Relaxed structures: MoSeS on WSSe

In the stack, the two sheets are strained by up to about 3% to share a cell.

The stack (Mo7S14Se14W7), relaxed in r2SCAN+rVV10:
42
Lattice="8.5691 0 0 -4.2845 7.4211 0 0 0 23.9313" pbc="T T F"
S 3.673 0.708 7
S 0.612 1.766 6.999
S 6.12 2.827 7
S 3.061 3.887 6.999
S 0 4.947 7
S -3.061 6.008 6.999
S 2.449 7.068 7
W 0 0 8.531
W 5.509 1.06 8.53
W 2.449 2.12 8.529
W -0.612 3.18 8.529
W 4.897 4.241 8.53
W 1.836 5.301 8.529
W -1.225 6.361 8.529
Se 3.673 0.707 10.233
Se 0.615 1.767 10.23
Se 6.121 2.825 10.232
Se 3.061 3.889 10.23
Se -0.001 4.947 10.227
Se -3.061 6.007 10.233
Se 2.447 7.069 10.232
S 5.207 0.878 13.713
S -0.305 1.938 13.717
S 2.758 2.993 13.716
S 5.818 4.059 13.715
S 0.312 5.118 13.72
S 3.371 6.176 13.714
S -2.138 7.239 13.714
Mo 0.31 0.17 15.237
Mo 3.371 1.23 15.239
Mo 6.43 2.291 15.239
Mo 0.922 3.35 15.238
Mo 3.982 4.41 15.238
Mo -1.526 5.471 15.238
Mo 1.535 6.531 15.238
Se 5.207 0.877 16.932
Se -0.302 1.937 16.932
Se 2.758 2.997 16.932
Se 5.819 4.057 16.932
Se 0.31 5.117 16.932
Se 3.371 6.178 16.931
Se -2.138 7.238 16.932
